Relaxed surfaces of MgCuSb (I-4c2)

Miller indices refer to the conventional cell with roughly a = 8.7 Å, c = 12.1 Å. A slab's termination, or an adsorbate's site, needn't be the most stable one. Unless it was free, the lattice is the bulk crystal's, which may come from another functional.

A (001) slab (16 Cu, 16 Mg and 16 Sb atoms), relaxed in r2SCAN:
48
Lattice="8.7663 0 0 0 8.7663 0 0 0 26.5925" pbc="T T F"
Cu 0 0 7.974
Sb 2.326 0.355 8.578
Sb 6.528 4.06 8.568
Sb 2.238 4.707 8.568
Sb 6.44 8.412 8.578
Mg 4.653 2.002 8.737
Mg 4.113 6.764 8.737
Mg 0.279 2.637 8.84
Mg 8.487 6.129 8.84
Cu 6.907 1.816 10.237
Cu 1.859 6.95 10.237
Cu 2.525 2.535 10.274
Cu 4.383 4.383 10.349
Cu 6.241 6.232 10.274
Cu 0 0 10.472
Sb 4.634 2.126 11.832
Mg 6.814 4.119 11.781
Mg 1.953 4.648 11.781
Sb 4.133 6.64 11.832
Mg 2.432 0.246 11.853
Sb 0.247 2.245 11.87
Sb 8.52 6.522 11.87
Mg 6.335 8.521 11.853
Cu 0 0 13.339
Cu 4.383 4.383 13.253
Mg 4.138 1.952 14.74
Sb 2.138 4.136 14.722
Sb 6.628 4.63 14.722
Mg 4.629 6.815 14.74
Sb 6.509 0.25 14.76
Mg 8.502 2.43 14.811
Mg 0.265 6.336 14.811
Sb 2.257 8.516 14.76
Cu 4.383 4.383 16.121
Cu 0 0 16.243
Cu 1.849 1.858 16.318
Cu 6.918 6.909 16.318
Cu 6.199 2.524 16.356
Cu 2.567 6.243 16.356
Mg 1.746 4.104 17.752
Mg 7.02 4.663 17.752
Mg 6.385 0.27 17.855
Mg 2.381 8.496 17.855
Sb 4.029 2.057 18.014
Sb 8.443 2.145 18.024
Sb 0.324 6.621 18.024
Sb 4.738 6.709 18.014
Cu 4.383 4.383 18.619

A (110) slab (16 Cu, 16 Mg and 16 Sb atoms), relaxed in r2SCAN with the first 18 atoms held:
48
Lattice="8.7223 0 0 -0.0883 8.7218 0 0 0 26.1203" pbc="T T F"
Sb 0.058 6.46 11.424
Sb 4.171 6.622 11.424
Mg 6.446 0.259 11.541
Mg 6.593 4.102 11.541
Sb 0.019 2.099 11.656
Sb 4.298 2.262 11.656
Mg 2.197 4.465 11.761
Mg 2.032 8.618 11.761
Cu 6.475 6.541 12.762
Cu 2.158 2.18 13.359
Mg 4.191 6.48 14.359
Mg 0.037 6.603 14.359
Sb 6.415 4.401 14.465
Sb 6.535 8.682 14.465
Mg 4.599 2.087 14.579
Mg 8.44 2.274 14.579
Sb 2.054 4.484 14.696
Sb 2.175 8.599 14.696
Cu 6.475 6.541 7.67
Sb 1.977 0.097 8.118
Sb 2.34 4.264 8.118
Sb 6.31 0.166 8.349
Mg 8.661 2.063 8.278
Mg 4.378 2.298 8.278
Sb 6.729 4.195 8.349
Mg 0.397 6.359 8.487
Mg 3.832 6.723 8.487
Cu 4.42 4.444 9.945
Cu 8.531 8.639 9.945
Cu 4.052 0.235 9.974
Cu 2.158 2.18 9.978
Cu 0.265 4.126 9.974
Cu 6.475 6.541 10.136
Cu 2.158 2.18 15.984
Cu 8.44 4.668 16.147
Cu 6.475 6.541 16.143
Cu 4.511 8.415 16.147
Cu 0.082 0.104 16.176
Cu 4.235 4.257 16.176
Mg 1.95 4.822 17.634
Mg 2.279 8.26 17.634
Mg 6.659 0.04 17.842
Sb 4.507 1.951 17.771
Sb 8.532 2.41 17.771
Mg 6.381 4.321 17.842
Sb 4.394 6.339 18.002
Sb 8.557 6.744 18.002
Cu 2.158 2.18 18.45

A (100) slab (24 Cu, 24 Mg and 24 Sb atoms), relaxed in r2SCAN with the first 24 atoms held:
72
Lattice="8.7663 0 0 0 12.2725 0 0 0 25.6526" pbc="T T F"
Cu 2.403 3.068 11.543
Cu 6.364 9.204 11.543
Mg 0.156 4.719 11.556
Mg 8.611 10.855 11.556
Sb 0.164 1.505 11.713
Sb 8.603 7.641 11.713
Sb 4.547 1.505 11.796
Sb 4.22 7.641 11.796
Cu 6.786 3.068 11.965
Mg 4.539 4.719 11.953
Cu 1.98 9.204 11.965
Mg 4.228 10.855 11.953
Mg 2.39 1.417 13.79
Sb 2.233 4.632 13.782
Mg 6.376 7.554 13.79
Sb 6.533 10.768 13.782
Cu 0 0 13.946
Cu 0 3.068 13.946
Cu 0 6.136 13.946
Cu 0 9.204 13.946
Mg 6.376 1.417 14.101
Sb 6.533 4.632 14.109
Mg 2.39 7.554 14.101
Sb 2.233 10.768 14.109
Sb 4.251 1.537 7.03
Sb 4.515 7.673 7.03
Sb 8.625 1.573 7.229
Sb 0.142 7.71 7.229
Mg 4.36 4.638 7.355
Mg 4.406 10.774 7.355
Cu 2.105 2.91 7.504
Cu 6.661 9.046 7.504
Cu 6.381 2.843 7.66
Mg 8.696 4.68 7.651
Cu 2.385 8.98 7.66
Mg 0.07 10.816 7.651
Mg 1.795 1.221 9.373
Sb 2.258 4.667 9.427
Mg 6.971 7.357 9.373
Sb 6.509 10.803 9.427
Cu 4.372 0.146 9.548
Cu 4.125 2.67 9.471
Cu 4.395 6.282 9.548
Cu 4.641 8.807 9.471
Sb 6.508 4.558 9.622
Sb 2.258 10.694 9.622
Mg 6.894 1.372 9.67
Mg 1.872 7.508 9.67
Mg 4.204 4.691 15.805
Mg 4.562 10.827 15.805
Cu 2.006 3.078 15.917
Cu 6.761 9.214 15.917
Sb 4.246 1.465 16.107
Sb 4.521 7.601 16.107
Sb 8.646 1.505 16.255
Cu 6.462 3.146 16.284
Sb 0.12 7.641 16.255
Cu 2.304 9.282 16.284
Mg 8.694 4.737 16.603
Mg 0.072 10.873 16.603
Cu 4.551 3.26 18
Cu 4.215 9.396 18
Cu 4.539 5.801 18.108
Cu 4.227 11.937 18.108
Mg 6.478 1.29 18.224
Mg 2.144 1.383 18.161
Mg 2.288 7.426 18.224
Mg 6.622 7.519 18.161
Sb 2.261 4.444 18.36
Sb 6.506 10.58 18.36
Sb 6.712 4.48 18.706
Sb 2.054 10.616 18.706
